Relaxed structures from a DFT study of an O vacancy near the interface of orthorhombic Hf0.5Zr0.5O2(100) on amorphous SiO2

They can include metastable forms and reference structures, such as a clean host or a free molecule. Learned potentials proposed many of the starting structures, and made any amorphous part.

A periodic cell (Hf25O173Si37Zr25, charge +2), relaxed in HSE06:
260
Lattice="11.3069 0 0 0.0483 11.343 0 0 0 25.8547" pbc="T T T"
O 0.636 1.1 0.03
O 2.955 5.936 0.078
O 9.784 7.934 0.108
O 6.761 1.024 0.237
O 5.049 7.579 0.15
O 7.342 8.865 0.175
O 9.355 1.837 0.318
O 0.459 6.753 0.299
O 11.338 10.11 0.263
O 4.918 4.106 0.404
O 2.585 10.884 0.413
Hf 1.173 4.902 0.854
Hf 3.608 9.13 0.851
Zr 2.475 1.775 0.961
Zr 9.141 4.131 0.954
Zr 4.642 5.804 1.309
Hf 8.194 7.381 1.33
Zr 6.74 10.633 1.345
Hf 5.941 2.77 1.351
Zr 11.334 8.391 1.443
Hf 10.463 0.492 1.461
O 8.717 10.802 1.768
O 4.259 1.604 1.897
O 10.95 3.815 1.886
O 6.589 6.202 1.861
O 1.953 8.79 2.025
O 7.679 3.347 2.443
O 2.011 3.351 2.426
O 4.998 10.278 2.471
O 1.05 0.912 2.567
O 3.028 5.605 2.576
O 8.881 5.599 2.58
O 4.201 7.861 2.565
O 9.686 7.949 2.62
O 6.536 1.056 2.784
O 7.289 8.897 2.808
O 10.873 10.174 2.806
O 0.607 6.63 2.901
O 5.25 4.143 2.967
O 9.869 1.654 3.096
Zr 0.262 2.866 3.619
Zr 2.437 7.413 3.621
Zr 7.046 5.153 3.653
Zr 4.811 0.693 3.784
Zr 9.094 9.692 3.759
Hf 8.03 1.883 4.029
Hf 3.407 4.136 3.998
Hf 10.244 6.355 4.046
Hf 5.58 8.647 3.951
Hf 0.98 10.892 4.153
O 3.551 2.077 4.472
O 10.396 4.295 4.517
O 5.841 6.617 4.46
O 1.272 8.872 4.58
O 8.111 11.205 4.571
O 5.083 10.401 5.043
O 0.446 1.335 5.107
O 7.303 3.6 5.052
O 2.744 5.87 5.08
O 9.57 8.13 5.085
O 1.692 3.578 5.22
O 8.461 5.862 5.218
O 3.916 8.147 5.215
O 6.177 1.351 5.32
O 10.683 10.418 5.347
O 2.579 11.156 5.467
O 7.04 8.901 5.563
O 4.695 4.337 5.682
O 0.175 6.566 5.714
O 9.178 2.09 5.765
Zr 2.31 1.848 6.288
Zr 9.108 4.137 6.325
Zr 4.564 6.393 6.277
Zr 0.059 8.625 6.34
Zr 6.866 10.932 6.329
Hf 8.098 7.473 6.608
Hf 3.632 9.744 6.617
Hf 10.334 0.705 6.704
Hf 5.847 2.959 6.68
Hf 1.354 5.174 6.662
O 6.411 6.293 7.096
O 1.916 8.661 7.146
O 4.132 1.806 7.167
O 10.943 4.032 7.178
O 8.664 10.9 7.209
O 0.853 1.152 7.599
O 5.394 10.286 7.638
O 7.624 3.489 7.714
O 3.134 5.721 7.662
O 9.867 7.991 7.659
O 8.761 5.739 7.839
O 4.263 8.04 7.823
O 1.986 3.444 7.925
O 11.004 10.26 7.865
O 6.514 1.219 7.96
O 0.751 6.342 8.313
O 7.491 8.641 8.27
O 3.045 10.909 8.289
O 9.777 1.82 8.43
O 5.234 4.015 8.399
Zr 6.939 5.267 8.93
Zr 2.506 7.478 8.889
Zr 9.206 9.773 8.926
Zr 4.746 0.695 8.963
Zr 0.196 2.936 8.977
Hf 10.21 6.451 9.2
Hf 1.218 10.858 9.167
Hf 5.691 8.749 9.29
Hf 7.923 1.975 9.375
Hf 3.422 4.075 9.368
O 5.699 6.66 9.663
O 1.21 8.806 9.65
O 10.322 4.395 9.831
O 3.533 2.011 9.983
O 8.296 11.33 9.967
O 0.635 1.26 10.1
O 2.726 5.87 10.241
O 9.602 8.192 10.231
O 5.156 10.518 10.222
O 7.303 3.753 10.401
O 8.415 6.011 10.399
O 10.711 10.418 10.384
O 3.893 8.244 10.513
O 6.188 1.5 10.611
O 1.612 3.583 10.622
O 7.039 9.009 10.896
O 4.668 4.356 11.032
O 11.317 6.591 11.01
O 9.15 2.251 11.147
O 2.269 10.885 11.095
Zr 4.442 6.453 11.444
Zr 2.172 1.583 11.525
Zr 9.036 4.318 11.513
Zr 0.129 8.703 11.462
Hf 9.982 0.447 11.693
Zr 6.734 11.005 11.679
Hf 8.231 7.604 11.842
Hf 1.222 5.301 11.873
Hf 5.894 3.091 12.123
O 6.371 6.441 12.135
O 1.829 8.275 12.266
Hf 3.345 9.552 12.339
O 10.859 4.019 12.527
O 0.275 1.517 12.592
O 8.44 11.157 12.589
O 3.007 5.848 12.827
O 9.893 8.221 12.879
O 3.46 0.991 12.954
O 8.767 5.853 12.985
O 10.958 10.364 12.956
O 6.069 1.305 13.116
O 5.177 10.426 13.069
O 7.441 3.867 13.214
O 4.607 7.8 13.156
O 1.883 3.299 13.277
Si 0.271 2.892 13.427
O 7.275 8.353 13.499
O 4.509 3.437 13.553
Si 6.097 7.3 13.556
Si 4.79 0.533 13.78
O 0.809 5.88 13.779
Si 10.343 9.301 14.037
Si 7.803 5.207 14.149
O 2.705 9.888 14.184
Si 2.287 6.147 14.331
Si 3.156 3.522 14.396
O 6.48 6.086 14.595
O 0.325 8.733 14.803
O 11.013 2.648 14.865
O 9.214 9.599 15.146
O 2.897 4.905 15.172
O 2.556 7.467 15.187
Si 1.884 8.946 15.197
O 4.755 0.676 15.397
O 2.862 2.355 15.473
O 8.679 5.006 15.476
O 0.365 0.274 16.009
Si 11.047 1.741 16.207
Si 4.094 1.82 16.374
O 9.544 7.344 16.446
O 5.051 3.132 16.541
O 9.499 1.545 16.611
Si 9.236 8.929 16.641
Si 9.412 5.763 16.727
O 1.798 9.546 16.71
O 10.797 4.988 17.044
Si 0.564 10.482 17.181
O 0.537 2.615 17.302
O 7.484 3.026 17.339
O 7.813 9.117 17.43
O 10.472 9.664 17.404
Si 6.029 3.544 17.764
O 3.664 1.362 17.869
Si 8.695 2.134 17.88
Si 11.076 3.788 18.111
O 8.621 5.555 18.098
O 6.086 5.119 18.152
O 0.877 11.291 18.551
O 8.104 0.91 18.731
O 9.732 3.077 18.701
Si 7.1 8.879 18.892
Si 7.329 5.774 19.001
O 5.539 2.703 19.053
O 5.485 9.044 19.148
Si 4.233 1.803 19.342
O 0.668 4.288 19.327
O 7.309 7.343 19.303
O 1.319 6.841 19.67
O 7.813 9.909 19.913
Si 8.468 0.01 20.015
Si 0.324 10.863 20.011
O 0.551 9.283 20.053
O 10.088 11.19 20.142
O 4.665 0.493 20.156
O 3.275 2.617 20.382
O 7.466 4.993 20.403
Si 1.161 5.388 20.36
O 3.107 8.692 20.376
Si 1.583 8.177 20.543
Si 4.712 8.761 20.562
O 2.607 5.038 20.957
O 1.006 0.267 21.229
O 5.075 4.308 21.233
O 8.002 0.804 21.32
O 5.224 7.402 21.289
Si 3.562 3.849 21.419
O 0.153 5.51 21.634
Si 4.692 0.1 21.727
Si 6.595 4.548 21.68
O 5.087 9.88 21.677
O 1.144 7.887 22.087
O 7.223 3.193 22.271
O 3.285 0.304 22.452
Si 7.242 1.599 22.456
Si 1.709 0.493 22.641
O 5.749 0.993 22.561
O 6.542 5.726 22.799
Si 0.473 6.588 22.797
Si 5.516 6.976 22.816
O 3.359 3.58 23.016
O 1.413 1.973 23.232
O 4.134 6.633 23.571
O 10.456 6.789 23.702
O 6.22 8.183 23.676
O 8.074 1.348 23.834
O 1.632 6.103 23.814
O 1.265 10.787 23.797
Si 2.539 2.749 24.121
Si 2.87 6.828 24.559
O 3.391 1.724 25.027
O 2.696 8.356 25.093
Si 5.977 8.63 25.179
Si 7.964 1.841 25.335
Si 10.264 6.439 25.279
Si 1.201 10.966 25.382
O 1.865 3.497 25.466
O 10.715 4.79 25.526
O 5.266 10.03 25.642
O 7.48 3.353 25.691
O 8.678 5.891 25.805

A periodic cell (Hf25O173Si37Zr25, charge +1, net moment 1 μB), relaxed in HSE06:
260
Lattice="11.3069 0 0 0.0483 11.343 0 0 0 25.8547" pbc="T T T"
O 2.962 5.945 0.073
O 9.778 7.929 0.105
O 6.772 1.03 0.231
O 5.059 7.591 0.163
O 7.352 8.861 0.187
O 11.325 10.11 0.223
O 9.359 1.854 0.309
O 0.467 6.761 0.281
O 4.937 4.118 0.396
O 2.567 10.876 0.415
Hf 1.182 4.931 0.904
Hf 3.634 9.151 0.878
Zr 2.448 1.767 0.988
Zr 9.14 4.135 0.959
Zr 4.646 5.806 1.312
Zr 6.77 10.637 1.347
Hf 5.936 2.768 1.354
Hf 8.202 7.388 1.358
Zr 11.339 8.411 1.411
Hf 10.469 0.513 1.454
O 8.752 10.783 1.783
O 4.255 1.626 1.86
O 10.945 3.817 1.89
O 6.592 6.206 1.87
O 1.958 8.703 1.967
O 7.665 3.343 2.443
O 2.004 3.352 2.449
O 5.069 10.201 2.413
O 0.975 0.991 2.514
O 3.017 5.587 2.554
O 8.88 5.608 2.587
O 4.205 7.838 2.583
O 9.729 7.96 2.621
O 6.501 1.022 2.776
O 7.336 8.869 2.84
O 10.955 10.194 2.785
O 0.612 6.564 2.891
O 5.239 4.147 2.966
O 9.825 1.66 3.091
Zr 0.237 2.863 3.624
Zr 2.439 7.404 3.616
Zr 4.68 0.631 3.73
Zr 7.042 5.147 3.656
Zr 9.179 9.725 3.747
Hf 5.596 8.636 3.949
Hf 7.979 1.856 4.024
Hf 3.393 4.124 3.997
Hf 10.25 6.357 4.046
Hf 1.144 10.921 4.079
O 3.515 2.076 4.49
O 10.377 4.302 4.525
O 5.841 6.598 4.467
O 1.301 8.871 4.552
O 8.111 11.178 4.572
O 5.054 10.376 5.03
O 0.479 1.322 5.068
O 7.292 3.588 5.052
O 2.748 5.86 5.071
O 9.562 8.137 5.083
O 1.666 3.592 5.229
O 8.457 5.86 5.223
O 3.928 8.124 5.233
O 6.158 1.33 5.335
O 10.725 10.416 5.312
O 6.996 8.88 5.605
O 4.687 4.321 5.689
O 0.184 6.579 5.709
O 2.513 11.161 5.665
O 9.181 2.08 5.751
Zr 2.302 1.857 6.303
Zr 9.101 4.124 6.314
Zr 4.566 6.379 6.275
Zr 0.066 8.655 6.306
Zr 6.85 10.924 6.31
Hf 8.099 7.473 6.605
Hf 3.631 9.725 6.622
Hf 10.344 0.682 6.658
Hf 5.839 2.936 6.671
Hf 1.346 5.177 6.655
O 6.41 6.288 7.106
O 1.913 8.63 7.147
O 4.122 1.807 7.197
O 10.933 4.034 7.179
O 8.663 10.888 7.194
O 0.826 1.169 7.603
O 5.391 10.278 7.645
O 7.615 3.481 7.711
O 3.127 5.714 7.66
O 9.877 7.994 7.65
O 8.758 5.735 7.84
O 4.261 8.026 7.848
O 11.014 10.259 7.85
O 1.975 3.443 7.936
O 6.51 1.207 7.973
O 0.747 6.325 8.327
O 7.498 8.628 8.293
O 9.765 1.81 8.421
O 5.231 4.016 8.406
O 3.058 10.877 8.351
Zr 6.934 5.261 8.92
Zr 2.498 7.469 8.884
Zr 9.211 9.773 8.906
Zr 4.738 0.683 8.968
Zr 0.179 2.925 8.966
Hf 10.204 6.453 9.189
Hf 1.216 10.856 9.162
Hf 5.69 8.743 9.291
Hf 7.921 1.966 9.362
Hf 3.418 4.068 9.362
O 5.699 6.654 9.676
O 1.208 8.804 9.654
O 10.314 4.394 9.83
O 3.531 2.007 9.997
O 8.296 11.322 9.971
O 0.632 1.255 10.105
O 2.728 5.862 10.243
O 9.597 8.192 10.23
O 5.16 10.509 10.235
O 7.3 3.746 10.401
O 8.41 6.009 10.398
O 10.709 10.414 10.374
O 3.889 8.238 10.532
O 6.188 1.493 10.624
O 1.604 3.578 10.629
O 7.028 9.001 10.917
O 4.663 4.348 11.039
O 11.313 6.59 11.009
O 9.152 2.249 11.142
O 2.259 10.881 11.113
Zr 4.446 6.445 11.445
Zr 2.166 1.582 11.525
Zr 9.034 4.314 11.501
Zr 0.124 8.701 11.453
Hf 9.976 0.446 11.679
Zr 6.732 11.001 11.682
Hf 8.228 7.599 11.836
Hf 1.219 5.299 11.863
Hf 5.894 3.084 12.117
O 6.374 6.428 12.143
O 1.818 8.273 12.277
Hf 3.341 9.542 12.326
O 10.855 4.02 12.524
O 0.264 1.516 12.597
O 8.442 11.159 12.593
O 2.999 5.846 12.826
O 9.889 8.218 12.879
O 10.955 10.363 12.949
O 3.454 1.004 12.964
O 8.769 5.846 12.984
O 6.066 1.302 13.127
O 5.166 10.425 13.073
O 7.442 3.857 13.218
O 4.609 7.785 13.167
O 1.879 3.297 13.28
Si 0.266 2.894 13.422
O 7.278 8.338 13.511
O 4.511 3.44 13.561
Si 6.1 7.287 13.561
Si 4.781 0.532 13.781
O 0.801 5.877 13.777
Si 10.337 9.304 14.027
Si 7.806 5.198 14.143
O 2.705 9.885 14.182
Si 2.278 6.147 14.325
Si 3.154 3.524 14.392
O 6.484 6.073 14.602
O 0.315 8.743 14.809
O 11.012 2.663 14.866
O 9.209 9.605 15.14
O 2.892 4.908 15.17
O 2.54 7.465 15.19
Si 1.878 8.948 15.19
O 4.747 0.674 15.403
O 2.86 2.364 15.481
O 8.686 5.004 15.474
O 0.36 0.286 16.001
Si 11.048 1.754 16.203
Si 4.092 1.824 16.374
O 9.539 7.351 16.448
O 5.057 3.131 16.541
O 9.501 1.558 16.616
Si 9.232 8.937 16.633
Si 9.411 5.767 16.721
O 1.792 9.554 16.705
O 10.799 5.001 17.049
Si 0.558 10.492 17.172
O 0.538 2.626 17.301
O 7.486 3.032 17.352
O 7.808 9.126 17.426
O 10.465 9.675 17.399
Si 6.027 3.55 17.764
O 3.663 1.375 17.876
Si 8.702 2.144 17.887
Si 11.081 3.8 18.113
O 6.081 5.129 18.142
O 8.618 5.557 18.093
O 0.866 11.313 18.537
O 8.117 0.915 18.737
O 9.739 3.087 18.707
Si 7.1 8.886 18.89
Si 7.325 5.779 18.993
O 5.535 2.72 19.058
O 5.487 9.051 19.157
Si 4.233 1.815 19.349
O 0.675 4.299 19.328
O 7.31 7.348 19.294
O 1.332 6.848 19.674
O 7.82 9.911 19.909
Si 8.476 0.01 20.019
O 0.578 9.3 20.024
Si 0.335 10.878 20.003
O 10.095 11.184 20.149
O 4.676 0.502 20.153
O 3.277 2.62 20.397
O 7.456 4.996 20.392
Si 1.172 5.396 20.366
O 3.117 8.691 20.396
Si 1.587 8.187 20.545
Si 4.721 8.767 20.577
O 2.619 5.042 20.956
O 1.016 0.287 21.216
O 8.008 0.799 21.323
O 5.077 4.3 21.258
O 5.245 7.413 21.299
Si 3.56 3.85 21.444
O 0.164 5.518 21.636
Si 4.697 0.116 21.728
Si 6.601 4.551 21.682
O 5.095 9.895 21.683
O 1.111 7.912 22.077
O 7.246 3.197 22.257
O 3.288 0.33 22.439
Si 7.252 1.605 22.458
Si 1.712 0.515 22.637
O 5.755 1.013 22.555
O 6.563 5.731 22.795
Si 0.473 6.602 22.803
Si 5.535 6.979 22.829
O 3.341 3.59 23.036
O 1.401 1.992 23.226
O 4.154 6.628 23.576
O 10.454 6.78 23.703
O 6.241 8.182 23.686
O 8.083 1.357 23.831
O 1.654 6.138 23.795
O 1.275 10.792 23.774
Si 2.514 2.761 24.149
Si 2.887 6.85 24.565
O 3.357 1.716 25.031
O 2.736 8.38 25.081
Si 5.986 8.638 25.188
Si 7.967 1.855 25.334
Si 10.261 6.434 25.286
Si 1.2 10.967 25.363
O 1.857 3.512 25.496
O 10.717 4.796 25.543
O 5.283 10.044 25.616
O 7.481 3.364 25.681
O 0.627 1.099 25.848
O 8.674 5.891 25.814

A periodic cell (Hf25O173Si37Zr25), relaxed in HSE06:
260
Lattice="11.3069 0 0 0.0483 11.343 0 0 0 25.8547" pbc="T T T"
O 2.968 5.938 0.051
O 9.771 7.909 0.098
O 6.769 1.044 0.226
O 5.05 7.607 0.178
O 7.346 8.867 0.194
O 11.278 10.087 0.184
O 9.351 1.865 0.297
O 0.455 6.724 0.293
O 4.975 4.156 0.374
O 2.512 10.83 0.374
Hf 1.21 4.9 0.908
Hf 3.629 9.171 0.911
Zr 9.143 4.131 0.961
Zr 2.44 1.628 1.086
Hf 5.934 2.787 1.342
Zr 4.632 5.816 1.315
Hf 10.439 0.505 1.428
Hf 8.193 7.395 1.363
Zr 11.329 8.404 1.398
Zr 6.768 10.656 1.359
O 4.294 1.658 1.837
O 8.751 10.764 1.79
O 10.947 3.847 1.904
O 6.582 6.224 1.88
O 1.948 8.649 1.936
O 7.64 3.345 2.441
O 5.082 10.139 2.379
O 0.859 1.024 2.466
O 1.999 3.291 2.495
O 2.95 5.558 2.508
O 8.869 5.608 2.597
O 4.193 7.801 2.607
O 9.725 7.963 2.617
O 6.475 0.985 2.784
O 10.989 10.184 2.764
O 0.595 6.59 2.918
O 7.348 8.86 2.858
O 5.216 4.188 2.953
O 9.775 1.67 3.075
Zr 0.2 2.849 3.623
Zr 2.42 7.402 3.616
Zr 4.527 0.57 3.671
Zr 7.035 5.15 3.651
Zr 9.216 9.736 3.743
Hf 5.605 8.627 3.945
Hf 7.931 1.837 4.022
Hf 3.376 4.12 3.984
Hf 10.241 6.362 4.046
Hf 1.256 10.939 3.985
O 3.56 2.112 4.523
O 10.375 4.317 4.537
O 5.848 6.594 4.481
O 1.337 8.902 4.546
O 8.125 11.165 4.58
O 0.521 1.297 5.028
O 7.29 3.594 5.048
O 5.068 10.368 5.008
O 2.754 5.857 5.055
O 9.564 8.135 5.081
O 1.655 3.593 5.241
O 8.45 5.864 5.234
O 3.938 8.116 5.251
O 10.708 10.409 5.306
O 6.217 1.334 5.392
O 6.989 8.87 5.621
O 2.565 11.181 5.645
O 9.209 2.091 5.734
O 4.692 4.33 5.694
O 0.198 6.598 5.707
Zr 2.313 1.861 6.288
Zr 9.099 4.121 6.302
Zr 4.575 6.373 6.268
Zr 0.072 8.68 6.28
Zr 6.855 10.923 6.298
Hf 10.354 0.672 6.619
Hf 1.343 5.183 6.645
Hf 8.105 7.477 6.603
Hf 3.644 9.724 6.604
Hf 5.84 2.935 6.662
O 6.413 6.302 7.12
O 1.915 8.649 7.149
O 4.124 1.824 7.217
O 10.932 4.051 7.184
O 8.665 10.907 7.207
O 0.821 1.177 7.578
O 9.884 8.008 7.649
O 5.39 10.284 7.642
O 7.613 3.484 7.71
O 3.12 5.723 7.654
O 8.761 5.741 7.846
O 11.022 10.266 7.843
O 1.975 3.449 7.943
O 4.261 8.033 7.863
O 6.506 1.212 8.01
O 0.749 6.332 8.33
O 7.506 8.64 8.306
O 3.06 10.89 8.346
O 9.767 1.818 8.42
O 5.233 4.036 8.414
Zr 6.934 5.268 8.915
Zr 2.496 7.476 8.873
Zr 9.221 9.785 8.894
Zr 4.735 0.688 8.964
Zr 0.173 2.93 8.951
Hf 1.221 10.863 9.145
Hf 10.206 6.465 9.18
Hf 5.693 8.752 9.286
Hf 7.926 1.972 9.356
Hf 3.42 4.075 9.354
O 5.706 6.666 9.687
O 1.215 8.814 9.658
O 10.319 4.404 9.833
O 3.543 2.02 10.008
O 8.313 11.331 9.995
O 0.654 1.262 10.086
O 2.735 5.869 10.241
O 9.599 8.202 10.231
O 5.165 10.515 10.239
O 7.303 3.752 10.402
O 8.413 6.018 10.401
O 10.717 10.426 10.37
O 3.89 8.247 10.546
O 6.198 1.5 10.647
O 1.606 3.587 10.634
O 7.025 9.008 10.932
O 4.666 4.355 11.048
O 11.318 6.602 11.006
O 9.158 2.26 11.147
O 2.27 10.888 11.112
Zr 4.453 6.45 11.443
Zr 0.125 8.711 11.444
Zr 2.169 1.591 11.515
Zr 9.039 4.322 11.494
Hf 9.958 0.449 11.671
Zr 6.73 11.009 11.688
Hf 8.228 7.605 11.832
Hf 1.221 5.307 11.851
Hf 5.896 3.087 12.114
O 6.381 6.427 12.151
O 1.812 8.287 12.288
Hf 3.342 9.546 12.314
O 10.858 4.032 12.522
O 0.26 1.522 12.583
O 8.437 11.171 12.611
O 2.997 5.856 12.823
O 9.89 8.223 12.877
O 10.95 10.372 12.946
O 3.447 1.018 12.972
O 8.774 5.85 12.988
O 6.061 1.309 13.145
O 5.158 10.432 13.077
O 7.444 3.858 13.222
O 4.614 7.783 13.177
O 1.879 3.301 13.282
Si 0.267 2.899 13.408
O 7.284 8.338 13.52
O 4.514 3.449 13.569
Si 6.105 7.287 13.565
Si 4.772 0.539 13.784
O 0.798 5.885 13.773
Si 10.334 9.311 14.02
Si 7.81 5.199 14.141
O 2.708 9.893 14.182
Si 2.274 6.156 14.318
Si 3.153 3.533 14.39
O 6.492 6.074 14.61
O 0.308 8.758 14.814
O 11.013 2.671 14.855
O 9.203 9.604 15.135
O 2.889 4.918 15.167
O 2.53 7.472 15.192
Si 1.875 8.959 15.184
O 4.734 0.675 15.411
O 2.859 2.381 15.49
O 8.69 5 15.477
O 0.352 0.292 15.988
Si 11.051 1.765 16.191
Si 4.086 1.828 16.38
O 9.531 7.349 16.457
O 9.504 1.576 16.609
O 5.065 3.124 16.554
Si 9.225 8.937 16.626
Si 9.408 5.764 16.724
O 1.786 9.567 16.703
O 10.802 5.008 17.059
Si 0.545 10.5 17.16
O 0.544 2.635 17.289
O 7.49 3.022 17.383
O 7.8 9.129 17.419
O 10.455 9.68 17.393
Si 6.028 3.54 17.781
O 3.652 1.385 17.884
Si 8.718 2.142 17.896
Si 11.095 3.802 18.115
O 8.615 5.542 18.095
O 6.078 5.12 18.152
O 0.831 11.338 18.521
O 8.161 0.897 18.74
O 9.756 3.085 18.715
Si 7.098 8.88 18.884
Si 7.324 5.772 18.997
O 5.532 2.711 19.074
O 5.487 9.037 19.158
O 0.693 4.295 19.329
O 7.319 7.344 19.282
Si 4.226 1.808 19.362
O 1.37 6.83 19.686
O 7.818 9.902 19.907
O 0.633 9.302 19.974
Si 0.348 10.874 19.995
Si 8.539 11.335 20.03
O 4.663 0.483 20.149
O 10.103 11.131 20.191
O 3.283 2.606 20.425
O 7.449 4.998 20.4
Si 1.183 5.382 20.385
O 3.137 8.671 20.433
Si 1.601 8.179 20.549
Si 4.743 8.755 20.592
O 2.611 5.009 21.003
O 1.042 0.297 21.189
O 8.007 0.793 21.319
O 5.074 4.292 21.283
O 5.283 7.406 21.307
Si 3.563 3.823 21.493
O 0.154 5.523 21.633
Si 4.698 0.105 21.728
Si 6.6 4.548 21.695
O 5.127 9.892 21.682
O 1.064 7.928 22.062
O 7.258 3.193 22.248
O 3.29 0.291 22.444
O 5.75 1.022 22.539
Si 7.253 1.602 22.455
Si 1.713 0.505 22.63
O 6.574 5.725 22.81
Si 0.46 6.608 22.805
Si 5.548 6.977 22.846
O 3.363 3.543 23.078
O 1.416 1.977 23.227
O 4.157 6.628 23.565
O 10.443 6.765 23.708
O 6.245 8.18 23.702
O 1.236 10.77 23.732
O 8.078 1.348 23.826
O 1.66 6.163 23.774
Si 2.517 2.721 24.2
Si 2.892 6.862 24.563
O 3.336 1.668 25.081
O 2.746 8.386 25.075
Si 5.976 8.653 25.202
Si 7.96 1.867 25.325
Si 10.255 6.407 25.294
Si 1.149 10.948 25.323
O 1.847 3.507 25.501
O 10.7 4.768 25.529
O 5.277 10.063 25.606
O 7.485 3.376 25.659
O 0.592 1.075 25.812
O 8.665 5.881 25.827
